Relaxed crystal structures

Cd(OH)F (Pmn21), relaxed in HSE06+D3:
{"group": "Pmn2_1", "cell": {"a": 3.443, "b": 5.498, "c": 4.802}, "sites": [["Cd", "2a", 0, 0.2328, 0], ["O", "2a", 0, 0.8788, 0.2304], ["H", "2a", 0, 0.7691, 0.0717], ["F", "2a", 0, 0.6035, 0.7665]]}

BaCdAsF (P4/nmm), relaxed in HSE06+D3:
{"group": "P4/nmm", "origin": 2, "cell": {"a": 4.357, "c": 9.381}, "sites": [["Ba", "2c", 0.25, 0.25, 0.3444], ["Cd", "2a", 0.75, 0.25, 0], ["As", "2c", 0.25, 0.25, 0.8213], ["F", "2b", 0.75, 0.25, 0.5]]}

CdGaPS (R3m), relaxed in HSE06+D3:
{"group": "R3m", "cell": {"a": 3.908, "c": 19.779}, "sites": [["Cd", "3a", 0, 0, 0], ["Ga", "3a", 0, 0, 0.4949], ["P", "3a", 0, 0, 0.1262], ["S", "3a", 0, 0, 0.6115]]}

CdZnSeS (R3m), relaxed in HSE06+D3:
{"group": "R3m", "cell": {"a": 4.003, "c": 20.081}, "sites": [["Cd", "3a", 0, 0, 0], ["Zn", "3a", 0, 0, 0.4905], ["Se", "3a", 0, 0, 0.6112], ["S", "3a", 0, 0, 0.1244]]}

CdZnSeS (R3m), relaxed in HSE06+D3:
{"group": "R3m", "cell": {"a": 4.036, "c": 19.821}, "sites": [["Cd", "3a", 0, 0, 0], ["Zn", "3a", 0, 0, 0.5047], ["Se", "3a", 0, 0, 0.1318], ["S", "3a", 0, 0, 0.6213]]}

PrCdAsO (P4/nmm), relaxed in HSE06+D3:
{"group": "P4/nmm", "origin": 2, "cell": {"a": 4.148, "c": 9.03}, "sites": [["Pr", "2c", 0.25, 0.25, 0.3742], ["Cd", "2a", 0.75, 0.25, 0], ["As", "2c", 0.25, 0.25, 0.8041], ["O", "2b", 0.75, 0.25, 0.5]]}

BaCdAsH (P4/nmm), relaxed in HSE06+D3:
{"group": "P4/nmm", "origin": 2, "cell": {"a": 4.392, "c": 8.959}, "sites": [["Ba", "2c", 0.25, 0.25, 0.3468], ["Cd", "2a", 0.75, 0.25, 0], ["As", "2c", 0.25, 0.25, 0.8135], ["H", "2b", 0.75, 0.25, 0.5]]}

BaCdPF (P4/nmm), relaxed in HSE06+D3:
{"group": "P4/nmm", "origin": 2, "cell": {"a": 4.281, "c": 9.334}, "sites": [["Ba", "2c", 0.25, 0.25, 0.3396], ["Cd", "2a", 0.75, 0.25, 0], ["P", "2c", 0.25, 0.25, 0.8286], ["F", "2b", 0.75, 0.25, 0.5]]}
